Relaxed structures: V2Ga

In V2Ga, a fraction x of the Ga atoms was replaced by Al. Every composition used one cell of 12 atoms with 4 of these sites, and the atoms and the lattice relaxed.

V2Ga (Fmmm), relaxed in r2SCAN (VASP):
{"group": "Fmmm", "cell": {"a": 4.42, "b": 4.423, "c": 8.425}, "sites": [["Ga", "4a", 0, 0, 0], ["V", "8i", 0, 0, 0.3215]]}

V2Ga (Fmmm), relaxed in PBEsol (VASP):
{"group": "Fmmm", "cell": {"a": 4.393, "b": 4.394, "c": 8.372}, "sites": [["Ga", "4a", 0, 0, 0], ["V", "8i", 0, 0, 0.3213]]}

V8AlGa3 (Immm), relaxed in PBEsol (VASP):
{"group": "Immm", "cell": {"a": 4.387, "b": 8.453, "c": 8.774}, "sites": [["Al", "2a", 0, 0, 0], ["Ga", "2c", 0, 0, 0.5], ["Ga", "4j", 0, 0.5, 0.2551], ["V", "4g", 0, 0.3228, 0], ["V", "4h", 0, 0.3164, 0.5], ["V", "8l", 0, 0.18, 0.2516]]}

V4AlGa (Cmmm), relaxed in PBEsol (VASP):
{"group": "Cmmm", "cell": {"a": 4.382, "b": 8.531, "c": 4.382}, "sites": [["Al", "2c", 0, 0.5, 0.5], ["Ga", "2a", 0, 0, 0], ["V", "4i", 0, 0.3186, 0], ["V", "4j", 0, 0.182, 0.5]]}

V8Al3Ga (Immm), relaxed in PBEsol (VASP):
{"group": "Immm", "cell": {"a": 4.376, "b": 8.6, "c": 8.757}, "sites": [["Al", "2c", 0, 0, 0.5], ["Al", "4j", 0, 0.5, 0.2448], ["Ga", "2a", 0, 0, 0], ["V", "4g", 0, 0.3141, 0], ["V", "4h", 0, 0.3208, 0.5], ["V", "8l", 0, 0.1828, 0.2485]]}
